Relaxed structures from a DFT study of these cases:
- bis(ethylcyclopentadienyl)ruthenium adsorbed on a full inhibitor layer of acetylacetone (enol) (bound by Hacac → C5H7O2* + ½ H2; 2.7 per nm²) on bare Cu(111)
- the reaction Ru(EtCp)2 → C14H17Ru* + H* (by C-H scission; Ru(EtCp)2 = bis(ethylcyclopentadienyl)ruthenium) at a full inhibitor layer of acetylacetone (enol) (bound by Hacac → C5H7O2* + ½ H2; 2.7 per nm²) on bare Cu(111)
- bis(ethylcyclopentadienyl)ruthenium adsorbed on a full inhibitor layer of acetylacetone (enol) (bound by Hacac → C5H7O2* + ½ H2; 2.7 per nm²), less one molecule per cell, on bare Cu(111)
- the reaction Ru(EtCp)2 → C14H17Ru* + H* (by C-H scission; Ru(EtCp)2 = bis(ethylcyclopentadienyl)ruthenium) at a full inhibitor layer of acetylacetone (enol) (bound by Hacac → C5H7O2* + ½ H2; 2.7 per nm²), less one molecule per cell, on bare Cu(111)

They can include metastable forms and reference structures, such as a clean host or a free molecule. Learned potentials proposed many of the starting structures, and made any amorphous part.

A slab (C34Cu108H46O8Ru), relaxed in r2SCAN+rVV10 with the first 54 atoms held:
197
Lattice="13.0813 0 0 -6.5407 11.3288 0 0 0 30" pbc="T T F"
Cu 2.907 0 6
Cu 7.267 0 6
Cu 11.628 0 6
Cu 0.727 1.259 6
Cu 5.087 1.259 6
Cu 9.448 1.259 6
Cu -1.454 2.518 6
Cu 2.907 2.518 6
Cu 7.267 2.518 6
Cu 0.727 3.776 6
Cu 5.087 3.776 6
Cu 9.448 3.776 6
Cu -1.454 5.035 6
Cu 2.907 5.035 6
Cu 7.267 5.035 6
Cu -3.634 6.294 6
Cu 0.727 6.294 6
Cu 5.087 6.294 6
Cu -1.454 7.553 6
Cu 2.907 7.553 6
Cu 7.267 7.553 6
Cu -3.634 8.811 6
Cu 0.727 8.811 6
Cu 5.087 8.811 6
Cu -5.814 10.07 6
Cu -1.453 10.07 6
Cu 2.907 10.07 6
Cu 1.454 0 8.056
Cu 5.814 0 8.056
Cu 10.174 0 8.056
Cu -0.727 1.259 8.056
Cu 3.634 1.259 8.056
Cu 7.994 1.259 8.056
Cu 1.454 2.518 8.056
Cu 5.814 2.518 8.056
Cu 10.174 2.518 8.056
Cu -0.727 3.776 8.056
Cu 3.634 3.776 8.056
Cu 7.994 3.776 8.056
Cu -2.907 5.035 8.056
Cu 1.454 5.035 8.056
Cu 5.814 5.035 8.056
Cu -0.727 6.294 8.056
Cu 3.634 6.294 8.056
Cu 7.994 6.294 8.056
Cu -2.907 7.553 8.056
Cu 1.454 7.553 8.056
Cu 5.814 7.553 8.056
Cu -5.087 8.811 8.056
Cu -0.727 8.811 8.056
Cu 3.634 8.811 8.056
Cu -2.907 10.07 8.056
Cu 1.454 10.07 8.056
Cu 5.814 10.07 8.056
Cu 4.352 -0.001 10.094
Cu 2.161 1.238 10.095
Cu 6.556 1.216 10.101
Cu 10.884 1.251 10.077
Cu -0.007 2.519 10.094
Cu 4.363 2.498 10.066
Cu 8.708 2.521 10.135
Cu 6.538 3.749 10.066
Cu 2.162 3.779 10.111
Cu 10.885 3.762 10.125
Cu -0.008 5.026 10.121
Cu 4.354 5.036 10.117
Cu 8.73 5.012 10.105
Cu -2.182 6.284 10.081
Cu 2.174 6.278 10.141
Cu 6.535 6.296 10.122
Cu 0.002 7.535 10.116
Cu 4.346 7.515 10.12
Cu 8.714 7.539 10.115
Cu -2.186 8.799 10.088
Cu 2.18 8.799 10.118
Cu 6.545 8.785 10.103
Cu -4.369 10.057 10.082
Cu 0.011 10.089 10.107
Cu 4.308 10.053 10.088
Cu 2.142 11.314 10.118
Cu 6.529 11.314 10.091
Cu 5.109 3.737 12.048
Cu 2.938 0.031 12.128
Cu 0.723 1.213 12.104
Cu 9.428 1.23 12.093
Cu 2.936 2.482 12.064
Cu 11.562 2.455 12.11
Cu -1.488 4.979 12.095
Cu 7.263 4.964 12.074
Cu 9.375 6.247 12.097
Cu -1.443 7.595 12.111
Cu -3.606 8.803 12.093
Cu 0.692 8.846 12.112
Cu 5.068 8.83 12.056
Cu -1.431 10.08 12.085
Cu 7.207 10.061 12.111
Cu 5.037 11.286 12.073
Cu 5.111 1.23 12.151
Cu 7.242 2.472 12.154
Cu 0.727 3.765 12.152
Cu 2.916 4.998 12.159
Cu 0.721 6.322 12.18
Cu 5.162 6.28 12.206
Cu 2.868 7.578 12.161
Cu 7.282 7.552 12.213
Cu 2.826 10.109 12.215
Cu 9.412 3.726 12.29
Cu 0.713 11.31 12.738
H 6.406 1.445 13.209
O -0.071 2.399 13.646
O -2.227 6.334 13.55
O -4.315 10.088 13.633
O 0.437 5.1 13.91
O 3.249 4.645 14.132
O 3.055 7.514 14.147
O 7.981 7.457 14.289
O 9.809 3.73 14.355
C 5.025 6.214 14.427
C 4.287 7.434 14.435
C 1.677 10.821 14.401
C 4.421 4.924 14.518
H 6.019 8.721 14.56
H 4.449 9.565 14.603
H 9.555 1.27 14.689
H -0.559 7.844 14.736
H 4.95 2.871 14.778
H 6.048 6.28 14.769
C -2.12 6.473 14.839
H 2.352 1.033 14.85
C 0.032 2.395 14.938
H -2.127 8.594 14.91
C 4.992 8.675 14.917
C -4.267 10.23 14.921
H 3.885 0.224 15.071
H 0.079 0.263 15.082
C 9.217 0.306 15.054
H 6.285 4.002 15.099
C 0.676 4.789 15.115
H 0.846 8.87 15.096
C 5.209 3.844 15.196
C -1.513 7.759 15.262
C 1.517 9.691 15.275
C 2.832 0.204 15.38
H 11.646 1.013 15.503
C 10.1 4.207 15.477
H 1.469 6.73 15.498
C 8.085 7.904 15.459
C -0.355 1.12 15.605
C 0.443 3.5 15.654
C -2.477 5.507 15.745
C -4.631 9.232 15.807
H 5.025 8.669 16.012
C 1.18 5.842 16.051
C 3.154 10.973 16.233
H 4.966 1.343 16.335
H 4.949 3.843 16.261
H 7.825 5.939 16.277
H -1.36 7.84 16.336
C 2.427 9.749 16.376
H 2.759 0.35 16.456
H 9.357 2.442 16.47
Ru 7.641 0.093 16.565
H 2.047 5.468 16.6
C 7.764 6.974 16.608
H -0.087 1.091 16.661
C 9.938 3.332 16.696
H 0.587 3.383 16.721
H -2.311 5.745 16.789
H 0.406 6.083 16.786
H 7.045 2.94 16.933
H 3.097 7.817 16.938
H -4.566 9.466 16.862
H 3.921 11.326 16.908
C 5.746 1.118 17.04
H 6.744 7.174 16.953
H -2.15 9.952 16.979
H 10.929 3.037 17.054
C 6.842 1.973 17.363
C 2.636 8.691 17.416
H 9.46 3.888 17.506
H 8.435 7.132 17.454
H 1.66 8.345 17.773
C -0.691 11.253 17.825
C -1.682 10.143 17.945
H -1.152 9.225 18.22
H 4.518 9.363 18.268
C 7.631 1.32 18.355
C 7.019 0.062 18.639
C 3.498 9.135 18.591
H 3.226 0.016 18.734
H 8.533 1.705 18.806
C -2.753 10.444 18.996
H -3.46 9.617 19.093
H 3.095 10.036 19.057
H 3.56 8.353 19.35
H 0.825 10.659 19.354
H -2.298 10.617 19.973

A slab (C34Cu108H46O8Ru), relaxed in r2SCAN+rVV10 with the first 54 atoms held:
197
Lattice="13.0813 0 0 -6.5407 11.3288 0 0 0 30" pbc="T T F"
Cu 2.907 0 6
Cu 7.267 0 6
Cu 11.628 0 6
Cu 0.727 1.259 6
Cu 5.087 1.259 6
Cu 9.448 1.259 6
Cu -1.454 2.518 6
Cu 2.907 2.518 6
Cu 7.267 2.518 6
Cu 0.727 3.776 6
Cu 5.087 3.776 6
Cu 9.448 3.776 6
Cu -1.454 5.035 6
Cu 2.907 5.035 6
Cu 7.267 5.035 6
Cu -3.634 6.294 6
Cu 0.727 6.294 6
Cu 5.087 6.294 6
Cu -1.454 7.553 6
Cu 2.907 7.553 6
Cu 7.267 7.553 6
Cu -3.634 8.811 6
Cu 0.727 8.811 6
Cu 5.087 8.811 6
Cu -5.814 10.07 6
Cu -1.453 10.07 6
Cu 2.907 10.07 6
Cu 1.454 0 8.056
Cu 5.814 0 8.056
Cu 10.174 0 8.056
Cu -0.727 1.259 8.056
Cu 3.634 1.259 8.056
Cu 7.994 1.259 8.056
Cu 1.454 2.518 8.056
Cu 5.814 2.518 8.056
Cu 10.174 2.518 8.056
Cu -0.727 3.776 8.056
Cu 3.634 3.776 8.056
Cu 7.994 3.776 8.056
Cu -2.907 5.035 8.056
Cu 1.454 5.035 8.056
Cu 5.814 5.035 8.056
Cu -0.727 6.294 8.056
Cu 3.634 6.294 8.056
Cu 7.994 6.294 8.056
Cu -2.907 7.553 8.056
Cu 1.454 7.553 8.056
Cu 5.814 7.553 8.056
Cu -5.087 8.811 8.056
Cu -0.727 8.811 8.056
Cu 3.634 8.811 8.056
Cu -2.907 10.07 8.056
Cu 1.454 10.07 8.056
Cu 5.814 10.07 8.056
Cu 4.354 0.011 10.11
Cu 2.167 1.239 10.094
Cu 6.555 1.214 10.134
Cu 10.884 1.253 10.071
Cu -0.005 2.519 10.092
Cu 4.361 2.509 10.059
Cu 8.696 2.526 10.139
Cu 2.167 3.783 10.122
Cu 6.535 3.764 10.061
Cu 10.883 3.763 10.123
Cu -0.009 5.019 10.121
Cu 8.728 5.015 10.109
Cu -2.181 6.279 10.084
Cu 2.178 6.269 10.137
Cu 6.535 6.296 10.126
Cu -0.004 7.524 10.111
Cu 4.353 7.514 10.108
Cu 8.719 7.542 10.117
Cu -2.185 8.797 10.094
Cu 2.18 8.794 10.103
Cu 6.552 8.788 10.097
Cu -4.359 10.058 10.084
Cu 0.006 10.08 10.094
Cu 4.308 10.053 10.085
Cu 2.149 11.311 10.097
Cu 6.535 11.315 10.083
Cu 4.365 5.024 10.157
Cu 5.086 8.831 12.039
Cu 2.932 0.035 12.144
Cu 0.717 1.223 12.096
Cu 9.42 1.238 12.073
Cu 2.916 2.484 12.064
Cu 11.557 2.453 12.101
Cu 5.125 3.719 12.114
Cu -1.488 4.979 12.099
Cu 7.27 4.996 12.083
Cu 9.389 6.26 12.101
Cu -1.454 7.594 12.129
Cu 2.873 7.572 12.123
Cu -3.613 8.806 12.108
Cu 0.683 8.8 12.08
Cu -1.44 10.086 12.088
Cu 7.22 10.07 12.105
Cu 5.049 11.293 12.06
Cu 5.095 1.237 12.178
Cu 7.247 2.488 12.174
Cu 0.73 3.754 12.163
Cu 2.939 4.991 12.193
Cu 0.724 6.308 12.17
Cu 5.169 6.285 12.223
Cu 7.293 7.562 12.209
Cu 2.854 10.095 12.2
Cu 9.41 3.737 12.278
Cu 0.729 11.283 12.42
H 5.801 2.501 13.121
O -2.207 6.319 13.588
O -0.205 2.448 13.681
O -4.322 10.137 13.663
O 0.441 5.114 13.883
O 3.055 7.492 14.097
C 1.703 10.753 14.086
O 3.261 4.668 14.202
O 9.783 3.698 14.337
C 5.04 6.245 14.403
C 4.295 7.46 14.367
O 7.984 7.543 14.397
H 5.986 8.805 14.48
H 4.391 9.601 14.506
H 9.328 1.329 14.576
H 0.993 8.705 14.643
H 1.624 1.124 14.702
C 4.331 5.038 14.735
H -2.406 8.589 14.725
H 6.039 6.328 14.813
C 4.96 8.73 14.832
C 9.055 0.325 14.881
C -2.285 6.493 14.872
C 1.545 9.587 14.93
C -4.508 10.393 14.921
H 3.279 0.758 15.024
C -0.232 2.502 14.972
C 0.568 4.842 15.115
H 12.587 0.386 15.175
H 5.124 1.538 15.169
H -0.823 8.009 15.185
C 2.265 0.482 15.308
C -1.892 7.847 15.345
H 5.857 3.775 15.446
C 9.914 4.218 15.472
H 1.535 6.7 15.462
C 7.981 8.053 15.542
H 11.195 1.371 15.55
C 12.277 1.313 15.663
C 0.218 3.599 15.682
C 4.924 4.204 15.824
C -2.699 5.525 15.759
C -4.864 9.423 15.839
H 4.986 8.738 15.928
C 1.047 5.918 16.036
H -2.025 10.357 15.95
C 5.464 1.053 16.071
H 4.248 3.401 16.103
C 2.294 9.721 16.144
C 2.891 11.021 16.108
Ru 0.755 11.221 16.094
H 2.111 0.68 16.368
H 8.975 2.509 16.4
H 7.724 6.117 16.433
H -2.134 8.011 16.394
C -1.375 11.042 16.469
H 0.193 6.33 16.583
H -0.56 1.283 16.725
C 9.554 3.385 16.682
H 5.176 4.813 16.696
C 7.65 7.164 16.723
H 0.26 3.52 16.761
H 1.743 5.515 16.774
H -2.687 5.803 16.806
H 3.102 7.878 16.822
H 10.054 0.113 16.883
H -4.958 9.733 16.873
C 6.347 1.615 17.041
H 6.748 2.615 17.044
H 6.626 7.371 17.053
H 10.474 3.061 17.18
C 2.481 8.693 17.215
H 8.996 3.979 17.41
H 1.517 8.233 17.446
H 8.309 7.362 17.571
C -0.671 10.761 17.682
H -0.611 8.639 17.856
C 6.604 0.614 18.025
H 4.127 9.598 18.308
H -2.933 9.369 18.447
C 3.111 9.239 18.49
C -0.77 9.512 18.496
H 7.233 0.727 18.896
H 2.53 10.076 18.883
C -2.129 9.387 19.187
H 0.033 9.5 19.238
H 3.164 8.468 19.26
H -2.189 8.472 19.78
H -2.31 10.236 19.849

A slab (C20Cu108H28O8), relaxed in r2SCAN+rVV10 with the first 54 atoms held:
164
Lattice="13.0813 0 0 -6.5407 11.3288 0 0 0 25" pbc="T T F"
Cu 2.907 0 6
Cu 7.267 0 6
Cu 11.628 0 6
Cu 0.727 1.259 6
Cu 5.087 1.259 6
Cu 9.448 1.259 6
Cu -1.454 2.518 6
Cu 2.907 2.518 6
Cu 7.267 2.518 6
Cu 0.727 3.776 6
Cu 5.087 3.776 6
Cu 9.448 3.776 6
Cu -1.454 5.035 6
Cu 2.907 5.035 6
Cu 7.267 5.035 6
Cu -3.634 6.294 6
Cu 0.727 6.294 6
Cu 5.087 6.294 6
Cu -1.454 7.553 6
Cu 2.907 7.553 6
Cu 7.267 7.553 6
Cu -3.634 8.811 6
Cu 0.727 8.811 6
Cu 5.087 8.811 6
Cu -5.814 10.07 6
Cu -1.453 10.07 6
Cu 2.907 10.07 6
Cu 1.454 0 8.056
Cu 5.814 0 8.056
Cu 10.174 0 8.056
Cu -0.727 1.259 8.056
Cu 3.634 1.259 8.056
Cu 7.994 1.259 8.056
Cu 1.454 2.518 8.056
Cu 5.814 2.518 8.056
Cu 10.174 2.518 8.056
Cu -0.727 3.776 8.056
Cu 3.634 3.776 8.056
Cu 7.994 3.776 8.056
Cu -2.907 5.035 8.056
Cu 1.454 5.035 8.056
Cu 5.814 5.035 8.056
Cu -0.727 6.294 8.056
Cu 3.634 6.294 8.056
Cu 7.994 6.294 8.056
Cu -2.907 7.553 8.056
Cu 1.454 7.553 8.056
Cu 5.814 7.553 8.056
Cu -5.087 8.811 8.056
Cu -0.727 8.811 8.056
Cu 3.634 8.811 8.056
Cu -2.907 10.07 8.056
Cu 1.454 10.07 8.056
Cu 5.814 10.07 8.056
Cu 2.165 1.239 10.102
Cu 6.54 1.245 10.078
Cu 10.888 1.246 10.08
Cu -0.006 2.517 10.095
Cu 4.355 2.509 10.068
Cu 8.722 2.52 10.116
Cu 2.162 3.776 10.122
Cu 6.54 3.766 10.068
Cu 10.889 3.765 10.128
Cu -0.013 5.021 10.129
Cu 4.355 5.038 10.135
Cu 8.727 5.02 10.11
Cu -2.183 6.283 10.097
Cu 2.173 6.271 10.146
Cu -0.003 7.526 10.117
Cu 4.344 7.513 10.137
Cu 8.708 7.541 10.133
Cu -2.188 8.799 10.098
Cu 2.182 8.782 10.098
Cu 6.551 8.782 10.117
Cu 4.344 10.041 10.066
Cu -4.369 10.061 10.093
Cu 0.001 10.063 10.069
Cu -2.197 11.321 10.088
Cu 2.165 11.312 10.073
Cu 6.532 11.315 10.096
Cu 6.529 6.302 10.151
Cu 2.95 0.036 12.15
Cu 0.735 1.21 12.108
Cu 5.107 1.247 12.121
Cu 9.405 1.202 12.116
Cu 11.55 2.436 12.099
Cu 2.94 2.486 12.085
Cu 7.247 2.475 12.126
Cu 5.126 3.724 12.072
Cu -1.493 4.991 12.126
Cu 7.255 4.976 12.099
Cu 9.392 6.254 12.116
Cu -1.43 7.617 12.132
Cu -3.612 8.817 12.108
Cu 0.709 8.842 12.108
Cu 5.075 8.812 12.084
Cu -1.419 10.096 12.093
Cu 2.881 10.075 12.107
Cu 7.208 10.057 12.13
Cu 0.718 11.321 12.136
Cu 5.034 11.271 12.088
Cu 9.395 3.718 12.232
Cu 0.719 3.754 12.167
Cu 2.914 4.991 12.178
Cu 0.713 6.308 12.178
Cu 2.854 7.569 12.175
Cu 5.135 6.286 12.259
Cu 7.278 7.555 12.272
O -0.159 2.324 13.644
O -2.2 6.496 13.626
O -4.279 10.184 13.688
O 0.38 5.019 13.924
O 10.039 3.908 14.154
O 3.223 4.613 14.163
O 2.814 7.49 14.202
O 7.826 7.595 14.334
C 4.862 6.31 14.519
C 4.354 4.976 14.595
C 4.021 7.467 14.576
C -0.203 2.333 14.939
H 4.994 2.956 14.905
H 5.862 6.446 14.904
C -2.158 6.598 14.916
H 4.007 9.583 14.885
H 2.333 1.14 14.965
H -2.104 8.715 14.992
H 5.632 8.857 15.023
C -4.266 10.335 14.973
C 0.511 4.707 15.145
H -0.535 7.943 15.084
H 12.951 0.212 15.181
H 3.885 0.362 15.165
H 6.259 4.172 15.228
C 4.57 8.713 15.225
H 11.351 0.917 15.282
C 5.194 3.95 15.311
C 9.994 4.33 15.337
C -1.57 7.868 15.434
C 2.832 0.303 15.466
C 7.964 8.042 15.499
C 12.396 1.069 15.575
H 1.281 6.652 15.587
C 0.172 3.436 15.677
C -2.618 5.599 15.755
C -4.69 9.351 15.849
H 8.745 2.703 15.931
C 1.016 5.739 16.11
H 7.665 6.088 16.331
H 4.44 8.619 16.31
C 9.462 3.387 16.386
H 4.92 3.952 16.373
H 2.752 0.416 16.547
H -1.599 7.939 16.52
H 1.905 5.351 16.616
H -0.611 1.088 16.662
C 7.621 7.126 16.655
H 10.292 2.79 16.777
H 0.202 3.335 16.755
H -2.607 5.798 16.82
H 0.261 5.934 16.875
H -4.624 9.575 16.906
H 6.604 7.344 16.995
H 9.008 3.916 17.225
H 8.292 7.277 17.501

A slab (C34Cu108H46O8Ru), relaxed in r2SCAN+rVV10 with the first 54 atoms held:
197
Lattice="13.0813 0 0 -6.5407 11.3288 0 0 0 30" pbc="T T F"
Cu 2.907 0 6
Cu 7.267 0 6
Cu 11.628 0 6
Cu 0.727 1.259 6
Cu 5.087 1.259 6
Cu 9.448 1.259 6
Cu -1.454 2.518 6
Cu 2.907 2.518 6
Cu 7.267 2.518 6
Cu 0.727 3.776 6
Cu 5.087 3.776 6
Cu 9.448 3.776 6
Cu -1.454 5.035 6
Cu 2.907 5.035 6
Cu 7.267 5.035 6
Cu -3.634 6.294 6
Cu 0.727 6.294 6
Cu 5.087 6.294 6
Cu -1.454 7.553 6
Cu 2.907 7.553 6
Cu 7.267 7.553 6
Cu -3.634 8.811 6
Cu 0.727 8.811 6
Cu 5.087 8.811 6
Cu -5.814 10.07 6
Cu -1.453 10.07 6
Cu 2.907 10.07 6
Cu 1.454 0 8.056
Cu 5.814 0 8.056
Cu 10.174 0 8.056
Cu -0.727 1.259 8.056
Cu 3.634 1.259 8.056
Cu 7.994 1.259 8.056
Cu 1.454 2.518 8.056
Cu 5.814 2.518 8.056
Cu 10.174 2.518 8.056
Cu -0.727 3.776 8.056
Cu 3.634 3.776 8.056
Cu 7.994 3.776 8.056
Cu -2.907 5.035 8.056
Cu 1.454 5.035 8.056
Cu 5.814 5.035 8.056
Cu -0.727 6.294 8.056
Cu 3.634 6.294 8.056
Cu 7.994 6.294 8.056
Cu -2.907 7.553 8.056
Cu 1.454 7.553 8.056
Cu 5.814 7.553 8.056
Cu -5.087 8.811 8.056
Cu -0.727 8.811 8.056
Cu 3.634 8.811 8.056
Cu -2.907 10.07 8.056
Cu 1.454 10.07 8.056
Cu 5.814 10.07 8.056
Cu 6.531 1.248 10.067
Cu 10.901 1.244 10.127
Cu 2.165 1.254 10.095
Cu -0.011 2.503 10.105
Cu 4.351 2.511 10.091
Cu 8.725 2.507 10.12
Cu 2.161 3.76 10.107
Cu 6.537 3.767 10.075
Cu 10.891 3.758 10.119
Cu -0.007 5.027 10.123
Cu 4.358 5.027 10.082
Cu 8.725 5.017 10.119
Cu -2.196 6.286 10.115
Cu 2.171 6.284 10.114
Cu 6.539 6.288 10.073
Cu -0.008 7.538 10.119
Cu 4.326 7.531 10.114
Cu -2.201 8.8 10.119
Cu 2.164 8.774 10.12
Cu 6.53 8.792 10.078
Cu -4.359 10.042 10.107
Cu -0.006 10.043 10.078
Cu 4.365 10.057 10.088
Cu -2.176 11.317 10.086
Cu 2.187 11.324 10.092
Cu 6.536 11.316 10.086
Cu -4.35 7.546 10.155
Cu 7.254 0.02 12.066
Cu 0.789 1.214 12.114
Cu 5.086 1.261 12.128
Cu 2.927 2.498 12.149
Cu 7.203 2.505 12.092
Cu 11.631 2.477 12.118
Cu 5.087 3.767 12.12
Cu 2.945 4.989 12.096
Cu 7.217 5.022 12.104
Cu -1.437 5.051 12.115
Cu 5.094 6.259 12.123
Cu -1.478 7.52 12.123
Cu 7.223 7.515 12.131
Cu 0.755 8.844 12.132
Cu 5.088 8.754 12.118
Cu 2.909 10.028 12.098
Cu 7.267 9.995 12.081
Cu -1.48 10.125 12.098
Cu 5.052 11.217 12.13
Cu -3.625 11.324 12.078
Cu 9.401 1.159 12.175
Cu 9.376 3.741 12.169
Cu 0.776 3.775 12.152
Cu 0.731 6.271 12.176
Cu 9.391 6.318 12.189
Cu 2.943 7.521 12.228
Cu -3.649 8.821 12.276
O 12.725 0.492 13.707
O -0.692 8.909 13.659
O 9.798 2.288 13.816
O -0.419 3.219 13.797
O 10.037 5.037 13.75
O 1.957 7.025 13.927
O -3.573 8.97 14.301
H 0.724 11.053 14.533
H 1.906 2.453 14.592
H 4.391 7.35 14.658
H 3.591 0.38 14.81
C 2.954 2.527 14.834
C -0.643 9.493 14.819
H 6.916 4.166 14.899
H 1.503 9.529 14.898
C 12.533 0.572 14.977
C 3.843 1.415 14.976
C 9.941 4.92 15.03
C 9.679 2.451 15.073
C -0.33 3.033 15.059
C 3.693 3.719 15.123
H 3.323 4.736 15.096
C 2.347 7.223 15.157
C 0.647 10.152 15.164
H 4.771 10.19 15.262
H 9.55 0.341 15.364
C 5.124 1.926 15.35
C 5.038 3.353 15.436
H -0.346 5.131 15.351
C -3.082 9.314 15.406
H 6.482 9.893 15.413
H 6.012 1.336 15.517
H -2.283 6.805 15.508
H 9.049 6.761 15.529
C 3.676 7.418 15.476
H 5.782 5.322 15.562
C -0.466 1.777 15.668
C 9.807 3.703 15.689
C 6.163 4.306 15.69
H 0.295 7.147 15.729
C -1.72 9.586 15.681
C 5.699 10.613 15.664
C -3.139 6.193 15.805
C 9.335 1.259 15.908
C -0.017 4.237 15.878
H 1.071 4.294 16.003
H 6.235 7.615 16.028
H 8.264 1.286 16.128
C 1.272 7.217 16.204
H 0.701 10.445 16.212
H -4.48 10.543 16.419
H -4.867 8.821 16.479
C -4.052 9.541 16.536
H -1.512 10.01 16.656
H 5.608 10.712 16.745
H -0.508 1.748 16.75
H 9.728 3.729 16.767
C 4.181 7.668 16.8
H 1.341 8.107 16.826
H 9.862 1.268 16.863
Ru 3.656 2.416 16.896
H -0.464 4.194 16.871
H -3.123 6.031 16.882
H 1.413 6.381 16.893
C 5.69 7.619 16.974
C 6.817 4.162 17.057
H 7.225 3.159 17.201
H 7.631 4.879 17.177
H 5.936 6.704 17.519
H -3.577 9.49 17.515
H 6.011 8.455 17.595
H 6.081 4.33 17.842
O 3.489 7.888 17.8
H 1.575 0.709 18.038
C 2.335 1.423 18.314
H 1.241 3.377 18.264
C 2.159 2.835 18.43
H 3.152 5.504 18.426
H 4.142 0.146 18.672
C 3.691 1.126 18.65
C 3.397 3.423 18.844
C 4.339 2.356 18.979
C 3.595 4.863 19.191
H 4.662 5.099 19.203
H 5.368 2.467 19.288
H 1.921 4.993 20.569
C 2.99 5.211 20.553
H 3.125 6.272 20.765
H 3.459 4.633 21.352

A slab (C29Cu108H39O6Ru), relaxed in r2SCAN+rVV10 with the first 54 atoms held:
183
Lattice="13.0813 0 0 -6.5407 11.3288 0 0 0 27.5" pbc="T T F"
Cu 2.907 0 6
Cu 7.267 0 6
Cu 11.628 0 6
Cu 0.727 1.259 6
Cu 5.087 1.259 6
Cu 9.448 1.259 6
Cu -1.454 2.518 6
Cu 2.907 2.518 6
Cu 7.267 2.518 6
Cu 0.727 3.776 6
Cu 5.087 3.776 6
Cu 9.448 3.776 6
Cu -1.454 5.035 6
Cu 2.907 5.035 6
Cu 7.267 5.035 6
Cu -3.634 6.294 6
Cu 0.727 6.294 6
Cu 5.087 6.294 6
Cu -1.454 7.553 6
Cu 2.907 7.553 6
Cu 7.267 7.553 6
Cu -3.634 8.811 6
Cu 0.727 8.811 6
Cu 5.087 8.811 6
Cu -5.814 10.07 6
Cu -1.453 10.07 6
Cu 2.907 10.07 6
Cu 1.454 0 8.055
Cu 5.814 0 8.055
Cu 10.174 0 8.055
Cu -0.727 1.259 8.055
Cu 3.634 1.259 8.055
Cu 7.994 1.259 8.055
Cu 1.454 2.518 8.055
Cu 5.814 2.518 8.055
Cu 10.174 2.518 8.055
Cu -0.727 3.776 8.055
Cu 3.634 3.776 8.055
Cu 7.994 3.776 8.055
Cu -2.907 5.035 8.055
Cu 1.454 5.035 8.055
Cu 5.814 5.035 8.055
Cu -0.727 6.294 8.055
Cu 3.634 6.294 8.055
Cu 7.994 6.294 8.055
Cu -2.907 7.553 8.055
Cu 1.454 7.553 8.055
Cu 5.814 7.553 8.055
Cu -5.087 8.811 8.055
Cu -0.727 8.811 8.055
Cu 3.634 8.811 8.055
Cu -2.907 10.07 8.055
Cu 1.454 10.07 8.055
Cu 5.814 10.07 8.055
Cu 8.73 0.006 10.116
Cu 2.165 1.242 10.114
Cu 10.888 1.25 10.134
Cu 6.545 1.251 10.094
Cu -0.009 2.506 10.085
Cu 4.351 2.502 10.067
Cu 8.723 2.497 10.136
Cu 2.173 3.767 10.08
Cu 6.538 3.765 10.083
Cu 10.888 3.755 10.104
Cu 0.005 5.042 10.081
Cu 4.338 5.022 10.08
Cu 8.715 5.028 10.122
Cu -2.207 6.293 10.119
Cu 2.175 6.282 10.117
Cu 6.538 6.293 10.11
Cu 0.007 7.534 10.093
Cu 4.32 7.537 10.091
Cu -2.186 8.807 10.124
Cu 2.169 8.792 10.102
Cu 6.537 8.796 10.08
Cu -0.003 10.042 10.106
Cu -4.363 10.05 10.096
Cu 4.349 10.07 10.1
Cu -2.184 11.309 10.081
Cu 6.528 11.324 10.113
Cu 8.716 7.533 10.162
Cu 2.902 0.041 12.112
Cu 0.773 1.269 12.147
Cu 5.075 1.28 12.083
Cu 2.907 2.528 12.13
Cu 7.208 2.454 12.117
Cu -1.446 2.562 12.129
Cu 0.752 3.786 12.096
Cu 5.022 3.768 12.093
Cu 9.512 3.759 12.137
Cu -1.421 5.014 12.076
Cu 7.187 5.059 12.11
Cu 5.036 6.261 12.092
Cu -1.393 7.531 12.101
Cu -3.587 8.777 12.142
Cu 5.038 8.775 12.069
Cu 2.872 10.017 12.119
Cu -1.391 10.098 12.146
Cu 7.244 10.066 12.087
Cu 0.72 11.309 12.111
Cu 2.888 5.011 12.168
Cu 0.739 6.254 12.196
Cu 2.853 7.512 12.229
Cu 7.177 7.504 12.169
Cu 0.732 8.808 12.204
Cu 5.045 11.225 12.153
Cu 9.454 1.205 12.253
Cu 9.463 6.251 12.251
O 12.355 1.24 13.612
O 7.917 3.733 13.56
O 7.963 8.75 13.682
O -2.821 10.228 13.749
H 4.016 7.522 13.944
H -1.817 7.977 14.172
O 9.493 1.181 14.294
O 9.405 6.108 14.299
Ru 1.217 7.535 14.419
H -0.93 5.46 14.522
H 5.627 3.005 14.737
H 3.027 9.921 14.691
H 6.878 1.774 14.834
H 1.184 2.519 14.819
C 7.595 3.762 14.821
C -0.985 7.672 14.796
C 3.399 7.69 14.846
C -0.632 1.437 14.896
C -5.161 8.994 14.945
C -0.534 6.342 15.009
C -3.155 10.462 14.967
H 1.364 0.81 15.161
C 6.579 2.751 15.225
H 3.841 1.164 15.292
H 5.109 5.423 15.257
C 3.216 9.058 15.318
H 5.227 0.108 15.428
C 10.005 1.215 15.439
C 0.751 1.687 15.388
C 9.025 5.732 15.434
H 6.695 7.331 15.425
H 5.854 8.871 15.386
H 3.487 4.861 15.503
C -4.237 9.831 15.586
C 4.169 0.19 15.68
C 8.124 4.667 15.715
C 6.79 8.387 15.695
C -0.218 8.525 15.652
H -0.29 9.599 15.706
C 11.376 1.398 15.758
H 1.326 4.424 15.963
C 4.261 5.492 15.957
C 3.804 6.911 16.01
C 0.431 6.34 16.073
H 6.43 2.7 16.302
H 8.282 0.37 16.388
H -3.255 7.489 16.38
H 0.792 1.895 16.456
C 0.606 7.694 16.478
C 9.065 1.093 16.616
C -3.505 6.462 16.636
H -4.404 10.036 16.636
H 7.817 4.558 16.748
C 0.987 5.127 16.729
C 3.446 9.068 16.685
H 4.025 0.172 16.759
H 11.609 1.498 16.81
H 8.596 2.064 16.79
H 6.89 8.492 16.773
H -0.903 4.091 17.031
H -2.581 5.967 16.951
C 3.81 7.756 17.104
H 4.931 3.878 17.246
H 1.298 8.035 17.233
C 4.674 4.935 17.313
H 1.86 5.412 17.317
H 3.359 9.926 17.338
H 9.584 0.804 17.528
H 8.881 6.438 17.476
C -0.058 4.453 17.623
H 5.541 5.472 17.707
H 3.87 5.033 18.046
H 4.051 7.474 18.121
H 0.372 3.6 18.153
H -0.44 5.154 18.368
